Relaxed structures: Fm-3m Al(111) on F-43m GaP(111)A

7 cells of Al(111) on 4 of GaP(111)A, with [12-3] along [10-1]; the film is strained by +3.3% and +3.3% in the plane and −2.4% along its normal. The learned potential PET-MAD placed the film on the substrate, for up to three pairs of terminations. DFT then relaxed up to 6 Å on each side of the interface, with the rest of the substrate held and the rest of the film rigid, and the same atoms of each slab alone.

The interface (Al42Ga32P32), relaxed in r2SCAN+rVV10:
106
Lattice="7.6854 0 0 3.8427 6.6558 0 0 0 50.4" pbc="T T F"
P 3.847 4.384 6.648
P 1.968 1.134 6.653
P 5.723 1.132 6.651
Ga 3.846 2.219 7.647
Ga 7.689 1.789 7.668
Ga 5.399 5.758 7.663
Ga 9.983 5.757 7.666
P 3.846 2.219 10.006
P 7.688 2.243 9.988
P 5.787 5.536 9.986
P 9.59 5.536 9.986
Ga 0.003 0.001 10.778
Ga 3.846 0.019 10.773
Ga 1.941 3.321 10.774
Ga 5.75 3.321 10.774
P 0 0 13.135
P 3.843 0 13.135
P 1.921 3.328 13.135
P 5.764 3.328 13.135
Ga 1.921 1.109 13.919
Ga 5.764 1.109 13.919
Ga 3.843 4.437 13.919
Ga 7.685 4.437 13.919
P 1.921 1.109 16.272
P 5.764 1.109 16.272
P 3.843 4.437 16.272
P 7.685 4.437 16.272
Ga 3.843 2.219 17.057
Ga 7.685 2.219 17.057
Ga 5.764 5.546 17.057
Ga 9.607 5.546 17.057
P 3.843 2.219 19.41
P 7.685 2.219 19.41
P 5.764 5.546 19.41
P 9.607 5.546 19.41
Ga 0 0 20.194
Ga 3.843 0 20.194
Ga 1.921 3.328 20.194
Ga 5.764 3.328 20.194
P 0 0 22.547
P 3.843 0 22.547
P 1.921 3.328 22.547
P 5.764 3.328 22.547
Ga 1.921 1.109 23.332
Ga 5.764 1.109 23.332
Ga 3.843 4.437 23.332
Ga 7.685 4.437 23.332
P 7.682 4.435 25.641
P 1.936 1.102 25.702
P 5.756 1.124 25.702
P 3.826 4.422 25.701
Ga 7.698 2.24 26.436
Ga 5.772 5.517 26.437
Ga 9.575 5.546 26.439
Ga 3.839 2.216 26.56
P 7.728 2.284 28.78
P 5.794 5.469 28.78
P 9.521 5.551 28.783
P 3.839 2.216 28.974
Ga 11.525 6.655 29.202
Ga 5.81 3.287 29.771
Ga 9.611 3.387 29.771
Ga 7.622 6.629 29.774
P 0.002 0.003 31.507
Al 6.565 3.229 32.349
Al 7.202 6.013 32.35
Al 9.29 4.059 32.36
Al 3.853 2.22 32.51
Al 5.769 0.43 32.691
Al 1.341 1.44 32.696
Al 4.429 4.777 32.686
Al 0.008 0.002 34.833
Al 2.833 0.877 34.833
Al 5.524 2 34.826
Al 8.214 2.897 34.794
Al 3.206 3.781 34.828
Al 6.091 4.77 34.788
Al 8.779 5.669 34.795
Al 4.4 0.639 37.083
Al 7.145 1.589 37.083
Al 2.204 2.54 37.083
Al 4.949 3.491 37.083
Al 7.694 4.442 37.083
Al 10.438 5.393 37.083
Al 5.498 6.344 37.083
Al 6.047 0.322 39.325
Al 1.106 1.272 39.325
Al 3.851 2.223 39.325
Al 6.596 3.174 39.325
Al 9.341 4.125 39.325
Al 4.4 5.076 39.325
Al 7.145 6.027 39.325
Al 0.011 0.001 41.56
Al 2.756 0.952 41.56
Al 5.501 1.903 41.56
Al 8.246 2.854 41.56
Al 3.305 3.805 41.56
Al 6.05 4.755 41.56
Al 8.795 5.706 41.56
Al 4.401 0.629 43.833
Al 7.146 1.58 43.833
Al 2.205 2.531 43.833
Al 4.95 3.482 43.833
Al 7.695 4.432 43.833
Al 10.44 5.383 43.833
Al 5.499 6.334 43.833

The strained slab of Fm-3m Al(111) alone (Al42), relaxed in r2SCAN+rVV10:
42
Lattice="7.6854 0 0 3.8427 6.6558 0 0 0 25.6" pbc="T T F"
Al 6.023 0.301 7.109
Al 1.083 1.252 7.109
Al 3.828 2.203 7.109
Al 6.572 3.154 7.109
Al 9.317 4.104 7.109
Al 4.377 5.055 7.109
Al 7.121 6.006 7.109
Al 2.742 0.948 9.411
Al 5.487 1.899 9.411
Al 8.232 2.85 9.411
Al 3.291 3.801 9.411
Al 6.036 4.752 9.411
Al 8.78 5.703 9.411
Al 11.525 6.653 9.411
Al 4.399 0.633 11.679
Al 7.144 1.584 11.679
Al 2.203 2.535 11.679
Al 4.948 3.486 11.679
Al 7.693 4.437 11.679
Al 10.438 5.388 11.679
Al 5.497 6.338 11.679
Al 6.046 0.317 13.921
Al 1.105 1.267 13.921
Al 3.85 2.218 13.921
Al 6.595 3.169 13.921
Al 9.34 4.12 13.921
Al 4.399 5.071 13.921
Al 7.144 6.021 13.921
Al 2.755 0.947 16.157
Al 5.5 1.898 16.157
Al 8.245 2.849 16.157
Al 3.304 3.8 16.157
Al 6.049 4.75 16.157
Al 8.794 5.701 16.157
Al 3.853 6.652 16.157
Al 4.4 0.624 18.43
Al 7.145 1.575 18.43
Al 2.205 2.526 18.43
Al 4.949 3.476 18.43
Al 7.694 4.427 18.43
Al 10.439 5.378 18.43
Al 5.498 6.329 18.43
